Relaxed structures: P63/mmc PdTe(10-11) on P21/c As2Se3(010)

6 cells of PdTe(10-11) on 3 of As2Se3(010), with [1-210] along [101]; the film is strained by −3.0% and −4.5% in the plane and +6.2% along its normal. The learned potential PET-MAD placed the film on the substrate, for up to three pairs of terminations. DFT then relaxed up to 6 Å on each side of the interface, with the rest of the substrate held and the rest of the film rigid, and the same atoms of each slab alone.

The interface (60 As, 48 Pd, 90 Se and 48 Te atoms), relaxed in r2SCAN+rVV10:
246
Lattice="-0.1093 12.1222 0 -12.9189 0 0 0 0 50.4" pbc="T T F"
Se -10.605 10.37 7.15
Se -6.299 10.37 7.15
Se -1.993 10.37 7.15
Se -10.54 4.961 7.306
Se -6.233 4.961 7.306
Se -1.927 4.961 7.306
As -9.066 12.05 7.999
As -4.759 12.05 7.999
As -0.453 12.05 7.999
As -8.979 3.297 8.142
As -4.673 3.297 8.142
As -0.366 3.297 8.142
Se -12.588 7.639 8.199
Se -8.281 7.639 8.199
Se -3.975 7.639 8.199
Se -10.387 1.573 9.139
Se -6.081 1.573 9.139
Se -1.774 1.573 9.139
As -11.174 9.346 9.233
As -6.867 9.346 9.233
As -2.561 9.346 9.233
As -11.174 6.024 9.352
As -6.868 6.024 9.352
As -2.561 6.024 9.352
Se -12.748 11.004 10.057
Se -8.441 11.004 10.057
Se -4.135 11.004 10.057
Se -12.702 4.325 10.234
Se -8.396 4.325 10.234
Se -4.09 4.325 10.234
Se -8.796 7.921 12.134
Se -4.489 7.921 12.134
Se -0.183 7.921 12.134
Se -8.742 1.185 12.419
Se -4.435 1.185 12.419
Se -0.129 1.185 12.419
As -10.304 6.195 12.982
As -5.997 6.195 12.982
As -1.691 6.195 12.982
As -10.311 2.859 13.2
As -6.005 2.859 13.2
As -1.698 2.859 13.2
Se -11.113 10.65 13.246
Se -6.807 10.65 13.246
Se -2.501 10.65 13.246
Se -8.906 4.589 14.207
Se -4.599 4.589 14.207
Se -0.293 4.589 14.207
As -12.519 8.92 14.253
As -8.212 8.92 14.253
As -3.906 8.92 14.253
As -12.402 0.134 14.471
As -8.096 0.134 14.471
As -3.79 0.134 14.471
Se -10.949 7.246 15.034
Se -6.643 7.246 15.034
Se -2.337 7.246 15.034
Se -10.894 1.86 15.319
Se -6.588 1.86 15.319
Se -2.281 1.86 15.319
Se -10.747 10.262 17.125
Se -6.441 10.262 17.125
Se -2.134 10.262 17.125
Se -10.692 4.877 17.41
Se -6.385 4.877 17.41
Se -2.079 4.877 17.41
As -9.239 11.988 17.973
As -4.932 11.988 17.973
As -0.626 11.988 17.973
As -9.122 3.203 18.191
As -4.816 3.203 18.191
As -0.51 3.203 18.191
Se -12.735 7.533 18.237
Se -8.429 7.533 18.237
Se -4.123 7.533 18.237
Se -10.527 1.472 19.198
Se -6.221 1.472 19.198
Se -1.915 1.472 19.198
As -11.33 9.264 19.244
As -7.024 9.264 19.244
As -2.717 9.264 19.244
As -11.337 5.927 19.462
As -7.031 5.927 19.462
As -2.725 5.927 19.462
Se -12.899 10.938 20.025
Se -8.593 10.938 20.025
Se -4.287 10.938 20.025
Se -12.845 4.201 20.31
Se -8.539 4.201 20.31
Se -4.233 4.201 20.31
Se -8.796 7.921 22.116
Se -4.489 7.921 22.116
Se -0.183 7.921 22.116
Se -8.742 1.185 22.401
Se -4.435 1.185 22.401
Se -0.129 1.185 22.401
As -10.304 6.195 22.963
As -5.997 6.195 22.963
As -1.691 6.195 22.963
As -10.311 2.859 23.182
As -6.005 2.859 23.182
As -1.698 2.859 23.182
Se -11.113 10.65 23.228
Se -6.807 10.65 23.228
Se -2.501 10.65 23.228
Se -8.906 4.589 24.189
Se -4.599 4.589 24.189
Se -0.293 4.589 24.189
As -12.519 8.92 24.235
As -8.212 8.92 24.235
As -3.906 8.92 24.235
As -12.402 0.134 24.453
As -8.096 0.134 24.453
As -3.79 0.134 24.453
Se -10.949 7.246 25.016
Se -6.643 7.246 25.016
Se -2.337 7.246 25.016
Se -10.894 1.86 25.301
Se -6.588 1.86 25.301
Se -2.281 1.86 25.301
Se -1.986 10.32 27.055
Se -1.969 4.926 27.217
Se -10.573 10.343 27.174
Se -10.472 4.943 27.35
Se -6.322 10.366 27.431
Se -6.305 4.897 27.583
As -0.353 3.275 27.921
As -0.435 12.02 27.869
Se -12.542 7.635 28.079
As -4.755 12.044 28.092
As -9.245 12.084 28.081
As -9.111 3.224 28.241
As -4.674 3.264 28.168
Se -4.08 7.615 28.27
Se -8.284 7.632 28.598
Se -1.695 1.557 29.044
As -2.485 9.213 29.162
Se -10.645 1.543 29.314
As -2.468 6.07 29.288
Se -5.942 1.553 29.431
As -11.244 6.091 29.442
As -11.24 9.214 29.389
As -7.01 9.487 29.615
As -6.98 5.818 29.731
Se -12.914 10.874 29.996
Se -12.886 4.415 30.053
Se -3.798 11.055 30.131
Se -8.716 11.119 30.237
Se -3.766 4.211 30.25
Se -8.692 4.198 30.407
Pd -11.566 7.687 31.522
Pd -5.483 9.885 31.532
Pd -5.439 5.425 31.624
Pd -11.726 0.185 31.685
Pd -11.739 3.161 31.811
Pd -5.263 1.712 31.901
Te -1.288 7.722 32.625
Te -7.682 1.651 33.064
Te -1.214 3.587 33.142
Te -7.678 9.695 33.118
Te -1.262 11.835 33.079
Te -7.635 5.701 33.195
Te -4.734 7.697 33.215
Pd -3.023 9.735 33.186
Te -11.22 5.655 33.338
Pd -2.977 5.694 33.26
Te -11.235 9.71 33.295
Pd -9.467 7.69 33.436
Pd -9.504 11.705 33.391
Pd -9.441 3.684 33.476
Te -4.808 11.717 33.519
Pd -2.982 1.632 33.576
Te -4.71 3.671 33.636
Te -11.07 1.603 33.754
Pd -0.625 9.69 34.731
Pd -0.59 5.67 34.803
Pd -6.964 7.712 34.908
Pd -7.126 11.802 34.949
Pd -7.059 3.582 35.005
Pd -0.544 1.612 35.059
Te -2.912 5.696 36.241
Te -2.943 9.705 36.205
Te -9.399 7.695 36.267
Te -9.454 11.711 36.348
Te -2.923 1.628 36.372
Te -9.405 3.666 36.372
Pd -11.214 9.68 36.378
Pd -11.19 5.699 36.451
Pd -4.756 11.716 36.492
Pd -4.694 3.659 36.556
Pd -4.708 7.702 36.575
Te -0.076 7.693 36.617
Pd -11.202 1.618 36.759
Te -6.438 1.612 36.848
Te -6.498 9.693 36.818
Te -12.999 11.658 36.843
Te -12.924 3.678 36.873
Te -6.461 5.693 36.853
Pd -8.838 1.628 38.183
Pd -2.397 3.648 38.183
Pd -8.874 5.669 38.183
Pd -2.433 7.689 38.183
Pd -8.911 9.71 38.183
Pd -2.47 11.73 38.183
Te -11.203 1.63 39.571
Te -4.762 3.65 39.571
Te -11.239 5.671 39.571
Te -4.798 7.691 39.571
Te -11.276 9.711 39.571
Te -4.835 11.732 39.571
Pd -6.543 1.627 39.939
Pd -0.102 3.647 39.939
Pd -6.579 5.667 39.939
Pd -0.138 7.688 39.939
Pd -6.616 9.708 39.939
Pd -0.175 11.728 39.939
Te -1.855 1.624 39.986
Te -8.333 3.644 39.986
Te -1.892 5.665 39.986
Te -8.37 7.685 39.986
Te -1.928 9.706 39.986
Te -8.406 11.726 39.986
Pd -4.143 1.622 41.446
Pd -10.62 3.643 41.446
Pd -4.179 5.663 41.446
Pd -10.657 7.684 41.446
Pd -4.216 9.704 41.446
Pd -10.693 11.724 41.446
Pd -1.657 1.618 42.742
Pd -8.135 3.639 42.742
Pd -1.694 5.659 42.742
Pd -8.172 7.679 42.742
Pd -1.73 9.7 42.742
Pd -8.208 11.72 42.742
Te -6.435 1.632 42.856
Te -12.912 3.652 42.856
Te -6.471 5.672 42.856
Te -12.949 7.693 42.856
Te -6.508 9.713 42.856
Te -12.985 11.733 42.856
Te -9.858 1.607 43.271
Te -3.417 3.628 43.271
Te -9.894 5.648 43.271
Te -3.453 7.669 43.271
Te -9.931 9.689 43.271
Te -3.489 11.709 43.271

The strained slab of P63/mmc PdTe(10-11) alone (48 Pd and 48 Te atoms), relaxed in r2SCAN+rVV10:
96
Lattice="-0.1093 12.1222 0 -12.9189 0 0 0 0 25.6" pbc="T T F"
Te -1.647 3.766 7.057
Pd -11.751 7.808 7.394
Pd -11.819 11.668 7.425
Pd -5.259 1.901 7.626
Pd -5.311 5.553 7.644
Te -8.193 9.86 7.71
Te -1.331 7.844 8.003
Te -1.371 11.819 8.103
Te -7.732 1.728 8.328
Te -7.782 5.746 8.326
Pd -2.732 5.65 8.546
Pd -2.686 1.876 8.581
Pd -5.86 9.743 8.64
Te -11.252 1.773 8.725
Pd -9.435 7.811 8.841
Pd -2.992 9.827 8.783
Pd -9.444 3.726 8.868
Te -11.249 5.687 8.873
Pd -9.52 11.829 8.88
Te -11.25 9.742 9.024
Te -4.608 11.958 9.04
Te -4.544 7.594 9.103
Te -4.429 3.731 9.219
Pd -0.424 3.768 9.332
Pd -0.607 6.348 10.203
Pd -7.059 11.88 10.239
Pd -0.483 1.211 10.262
Pd -6.974 3.672 10.263
Pd -7.017 7.617 10.265
Pd -0.652 9.308 10.285
Te -2.771 1.606 11.72
Te -9.38 3.631 11.67
Te -2.778 5.695 11.732
Te -9.348 7.696 11.68
Te -2.918 9.687 11.703
Te -9.39 11.725 11.682
Pd -11.17 5.641 11.767
Pd -4.73 11.743 11.85
Pd -4.701 7.65 11.916
Pd -11.191 9.699 11.884
Pd -11.157 1.581 12.029
Te -12.89 3.581 11.958
Pd -4.671 3.663 11.999
Te -6.493 9.702 12.068
Te -6.395 1.632 12.227
Te -6.452 5.646 12.218
Te -12.946 11.643 12.244
Te -12.825 7.667 12.375
Pd -8.783 1.622 13.551
Pd -2.341 3.642 13.551
Pd -8.819 5.662 13.551
Pd -2.378 7.683 13.551
Pd -8.856 9.703 13.551
Pd -2.414 11.723 13.551
Te -11.148 1.624 14.939
Te -4.706 3.644 14.939
Te -11.184 5.664 14.939
Te -4.743 7.685 14.939
Te -11.22 9.705 14.939
Te -4.779 11.726 14.939
Pd -6.488 1.62 15.307
Pd -0.046 3.64 15.307
Pd -6.524 5.661 15.307
Pd -0.083 7.681 15.307
Pd -6.561 9.702 15.307
Pd -0.119 11.722 15.307
Te -1.8 1.618 15.354
Te -8.278 3.638 15.354
Te -1.837 5.658 15.354
Te -8.314 7.679 15.354
Te -1.873 9.699 15.354
Te -8.351 11.72 15.354
Pd -4.088 1.616 16.814
Pd -10.565 3.636 16.814
Pd -4.124 5.657 16.814
Pd -10.602 7.677 16.814
Pd -4.16 9.697 16.814
Pd -10.638 11.718 16.814
Pd -1.602 1.612 18.11
Pd -8.08 3.632 18.11
Pd -1.639 5.653 18.11
Pd -8.116 7.673 18.11
Pd -1.675 9.693 18.11
Pd -8.153 11.714 18.11
Te -6.379 1.625 18.224
Te -12.857 3.646 18.224
Te -6.416 5.666 18.224
Te -12.893 7.686 18.224
Te -6.452 9.707 18.224
Te -12.93 11.727 18.224
Te -9.802 1.601 18.639
Te -3.361 3.621 18.639
Te -9.839 5.642 18.639
Te -3.398 7.662 18.639
Te -9.875 9.682 18.639
Te -3.434 11.703 18.639

The interface (60 As, 48 Pd, 90 Se and 48 Te atoms), relaxed in r2SCAN+rVV10:
246
Lattice="-0.1093 12.1222 0 -12.9189 0 0 0 0 50.4" pbc="T T F"
Se -10.605 10.37 6.719
Se -6.299 10.37 6.719
Se -1.993 10.37 6.719
Se -10.54 4.961 6.875
Se -6.233 4.961 6.875
Se -1.927 4.961 6.875
As -9.066 12.05 7.569
As -4.759 12.05 7.569
As -0.453 12.05 7.569
As -8.979 3.297 7.711
As -4.673 3.297 7.711
As -0.366 3.297 7.711
Se -12.588 7.639 7.768
Se -8.281 7.639 7.768
Se -3.975 7.639 7.768
Se -10.387 1.573 8.708
Se -6.081 1.573 8.708
Se -1.774 1.573 8.708
As -11.174 9.346 8.802
As -6.867 9.346 8.802
As -2.561 9.346 8.802
As -11.174 6.024 8.921
As -6.868 6.024 8.921
As -2.561 6.024 8.921
Se -12.748 11.004 9.627
Se -8.441 11.004 9.627
Se -4.135 11.004 9.627
Se -12.702 4.325 9.803
Se -8.396 4.325 9.803
Se -4.09 4.325 9.803
Se -8.796 7.921 11.703
Se -4.489 7.921 11.703
Se -0.183 7.921 11.703
Se -8.742 1.185 11.988
Se -4.435 1.185 11.988
Se -0.129 1.185 11.988
As -10.304 6.195 12.551
As -5.997 6.195 12.551
As -1.691 6.195 12.551
As -10.311 2.859 12.769
As -6.005 2.859 12.769
As -1.698 2.859 12.769
Se -11.113 10.65 12.815
Se -6.807 10.65 12.815
Se -2.501 10.65 12.815
Se -8.906 4.589 13.776
Se -4.599 4.589 13.776
Se -0.293 4.589 13.776
As -12.519 8.92 13.822
As -8.212 8.92 13.822
As -3.906 8.92 13.822
As -12.402 0.134 14.041
As -8.096 0.134 14.041
As -3.79 0.134 14.041
Se -10.949 7.246 14.603
Se -6.643 7.246 14.603
Se -2.337 7.246 14.603
Se -10.894 1.86 14.888
Se -6.588 1.86 14.888
Se -2.281 1.86 14.888
Se -10.747 10.262 16.694
Se -6.441 10.262 16.694
Se -2.134 10.262 16.694
Se -10.692 4.877 16.979
Se -6.385 4.877 16.979
Se -2.079 4.877 16.979
As -9.239 11.988 17.542
As -4.932 11.988 17.542
As -0.626 11.988 17.542
As -9.122 3.203 17.76
As -4.816 3.203 17.76
As -0.51 3.203 17.76
Se -12.735 7.533 17.806
Se -8.429 7.533 17.806
Se -4.123 7.533 17.806
Se -10.527 1.472 18.767
Se -6.221 1.472 18.767
Se -1.915 1.472 18.767
As -11.33 9.264 18.813
As -7.024 9.264 18.813
As -2.717 9.264 18.813
As -11.337 5.927 19.032
As -7.031 5.927 19.032
As -2.725 5.927 19.032
Se -12.899 10.938 19.594
Se -8.593 10.938 19.594
Se -4.287 10.938 19.594
Se -12.845 4.201 19.879
Se -8.539 4.201 19.879
Se -4.233 4.201 19.879
Se -8.796 7.921 21.685
Se -4.489 7.921 21.685
Se -0.183 7.921 21.685
Se -8.742 1.185 21.97
Se -4.435 1.185 21.97
Se -0.129 1.185 21.97
As -10.304 6.195 22.533
As -5.997 6.195 22.533
As -1.691 6.195 22.533
As -10.311 2.859 22.751
As -6.005 2.859 22.751
As -1.698 2.859 22.751
Se -11.113 10.65 22.797
Se -6.807 10.65 22.797
Se -2.501 10.65 22.797
Se -8.906 4.589 23.758
Se -4.599 4.589 23.758
Se -0.293 4.589 23.758
As -12.519 8.92 23.804
As -8.212 8.92 23.804
As -3.906 8.92 23.804
As -12.402 0.134 24.023
As -8.096 0.134 24.023
As -3.79 0.134 24.023
Se -10.949 7.246 24.585
Se -6.643 7.246 24.585
Se -2.337 7.246 24.585
Se -10.894 1.86 24.87
Se -6.588 1.86 24.87
Se -2.281 1.86 24.87
Se -10.567 10.23 26.79
Se -6.293 10.203 26.786
Se -1.99 10.201 26.786
Se -10.513 4.934 26.95
Se -1.942 4.958 26.943
Se -6.236 4.957 26.951
As -4.686 3.207 27.548
As -4.801 12.003 27.458
As -0.495 11.982 27.511
As -8.968 3.216 27.645
As -0.387 3.23 27.594
As -9.081 11.999 27.555
Se -12.566 7.562 27.984
Se -8.259 7.56 28.017
Se -3.996 7.562 27.97
Se -6.072 1.507 28.643
Se -10.369 1.51 28.713
Se -1.77 1.509 28.665
As -11.168 9.313 28.941
As -2.602 9.313 28.947
As -6.849 9.313 28.962
As -11.147 5.872 29.068
As -6.82 5.872 29.095
As -2.572 5.874 29.074
Se -12.761 11.029 29.622
Se -4.139 11.092 29.588
Se -12.721 4.144 29.745
Se -4.083 4.079 29.715
Se -8.404 11.05 29.666
Se -8.349 4.122 29.796
Te -10.859 7.634 32.411
Te -4.322 1.559 32.492
Te -4.359 9.605 32.533
Te -10.855 11.68 32.523
Te -10.778 3.568 32.563
Te -4.322 5.646 32.569
Te -1.322 7.607 32.819
Te -7.698 1.536 32.871
Te -1.286 3.55 32.933
Te -7.753 5.588 32.913
Te -7.796 9.619 32.856
Te -1.367 11.659 32.882
Pd -6.069 3.583 33.024
Pd -12.562 5.602 32.984
Pd -6.115 7.621 33.015
Pd -12.604 9.643 32.973
Pd -6.142 11.64 33.012
Pd -12.522 1.55 33.075
Pd -3.57 3.542 34.342
Pd -10.053 5.588 34.315
Pd -10.085 9.639 34.289
Pd -3.637 11.677 34.323
Pd -9.989 1.542 34.352
Pd -3.586 7.625 34.354
Pd -7.553 1.544 35.691
Pd -1.133 3.562 35.734
Pd -7.617 5.592 35.727
Pd -1.151 7.613 35.696
Te -12.346 9.641 35.747
Pd -7.643 9.632 35.685
Pd -1.193 11.658 35.693
Te -12.27 1.556 35.793
Te -5.84 3.58 35.775
Te -12.318 5.6 35.757
Te -5.875 7.622 35.776
Te -5.903 11.655 35.766
Te -2.931 1.543 36.217
Te -9.404 3.568 36.212
Te -2.962 5.593 36.211
Te -9.458 7.617 36.167
Te -2.992 9.636 36.202
Te -9.473 11.639 36.194
Pd -5.388 1.559 37.59
Pd -11.865 3.579 37.59
Pd -5.424 5.6 37.59
Pd -11.902 7.62 37.59
Pd -5.46 9.64 37.59
Pd -11.938 11.661 37.59
Te -7.74 1.562 38.928
Te -1.299 3.583 38.928
Te -7.776 5.603 38.928
Te -1.335 7.624 38.928
Te -7.813 9.644 38.928
Te -1.372 11.664 38.928
Pd -3.034 1.554 39.189
Pd -9.512 3.575 39.189
Pd -3.071 5.595 39.189
Pd -9.548 7.615 39.189
Pd -3.107 9.636 39.189
Pd -9.585 11.656 39.189
Te -11.307 1.551 39.433
Te -4.866 3.571 39.433
Te -11.343 5.592 39.433
Te -4.902 7.612 39.433
Te -11.38 9.632 39.433
Te -4.939 11.653 39.433
Pd -0.715 1.556 40.88
Pd -7.192 3.577 40.88
Pd -0.751 5.597 40.88
Pd -7.229 7.617 40.88
Pd -0.788 9.638 40.88
Pd -7.265 11.658 40.88
Te -3.059 1.541 42.208
Te -9.537 3.562 42.208
Te -3.095 5.582 42.208
Te -9.573 7.603 42.208
Te -3.132 9.623 42.208
Te -9.609 11.643 42.208
Pd -11.271 1.531 42.338
Pd -4.83 3.552 42.338
Pd -11.308 5.572 42.338
Pd -4.866 7.592 42.338
Pd -11.344 9.613 42.338
Pd -4.903 11.633 42.338
Te -6.455 1.525 42.847
Te -12.933 3.545 42.847
Te -6.491 5.566 42.847
Te -12.969 7.586 42.847
Te -6.528 9.607 42.847
Te -13.005 11.627 42.847
Pd -8.881 1.547 43.714
Pd -2.44 3.568 43.714
Pd -8.918 5.588 43.714
Pd -2.476 7.608 43.714
Pd -8.954 9.629 43.714
Pd -2.513 11.649 43.714

The strained slab of P63/mmc PdTe(10-11) alone (48 Pd and 48 Te atoms), relaxed in r2SCAN+rVV10:
96
Lattice="-0.1093 12.1222 0 -12.9189 0 0 0 0 25.6" pbc="T T F"
Te -4.283 1.564 7.205
Te -10.761 3.584 7.205
Te -4.32 5.605 7.205
Te -10.797 7.625 7.205
Te -4.356 9.645 7.205
Te -10.834 11.666 7.206
Te -7.675 1.541 7.554
Te -1.234 3.562 7.554
Te -7.712 5.582 7.554
Te -1.271 7.602 7.554
Te -7.748 9.623 7.554
Te -1.307 11.643 7.554
Pd -12.481 1.555 7.745
Pd -6.04 3.576 7.745
Pd -12.518 5.596 7.745
Pd -6.077 7.616 7.745
Pd -12.554 9.637 7.745
Pd -6.113 11.657 7.745
Pd -9.946 1.548 9.025
Pd -3.505 3.568 9.025
Pd -9.982 5.589 9.025
Pd -3.541 7.609 9.025
Pd -10.019 9.629 9.025
Pd -3.578 11.65 9.025
Pd -7.495 1.544 10.381
Pd -1.054 3.564 10.381
Pd -7.531 5.584 10.381
Pd -1.09 7.605 10.381
Pd -7.568 9.625 10.381
Pd -1.127 11.646 10.381
Te -12.204 1.551 10.478
Te -5.763 3.572 10.478
Te -12.241 5.592 10.478
Te -5.799 7.612 10.478
Te -12.277 9.633 10.478
Te -5.836 11.653 10.478
Te -2.857 1.542 10.892
Te -9.335 3.563 10.892
Te -2.894 5.583 10.892
Te -9.371 7.603 10.892
Te -2.93 9.624 10.892
Te -9.408 11.644 10.892
Pd -5.324 1.55 12.286
Pd -11.801 3.57 12.286
Pd -5.36 5.59 12.286
Pd -11.838 7.611 12.286
Pd -5.397 9.631 12.286
Pd -11.874 11.652 12.286
Te -7.676 1.553 13.625
Te -1.235 3.574 13.625
Te -7.713 5.594 13.625
Te -1.271 7.614 13.625
Te -7.749 9.635 13.625
Te -1.308 11.655 13.625
Pd -2.97 1.545 13.885
Pd -9.448 3.565 13.885
Pd -3.007 5.586 13.885
Pd -9.484 7.606 13.885
Pd -3.043 9.627 13.885
Pd -9.521 11.647 13.885
Te -11.243 1.542 14.13
Te -4.802 3.562 14.13
Te -11.28 5.582 14.13
Te -4.838 7.603 14.13
Te -11.316 9.623 14.13
Te -4.875 11.643 14.13
Pd -0.651 1.547 15.576
Pd -7.129 3.567 15.576
Pd -0.687 5.588 15.576
Pd -7.165 7.608 15.576
Pd -0.724 9.629 15.576
Pd -7.202 11.649 15.576
Te -2.995 1.532 16.904
Te -9.473 3.553 16.904
Te -3.031 5.573 16.904
Te -9.509 7.593 16.904
Te -3.068 9.614 16.904
Te -9.546 11.634 16.904
Pd -11.207 1.522 17.034
Pd -4.766 3.542 17.034
Pd -11.244 5.563 17.034
Pd -4.803 7.583 17.034
Pd -11.28 9.604 17.034
Pd -4.839 11.624 17.034
Te -6.391 1.516 17.543
Te -12.869 3.536 17.543
Te -6.428 5.557 17.543
Te -12.905 7.577 17.543
Te -6.464 9.597 17.543
Te -12.942 11.618 17.543
Pd -8.817 1.538 18.41
Pd -2.376 3.558 18.41
Pd -8.854 5.579 18.41
Pd -2.413 7.599 18.41
Pd -8.89 9.62 18.41
Pd -2.449 11.64 18.41
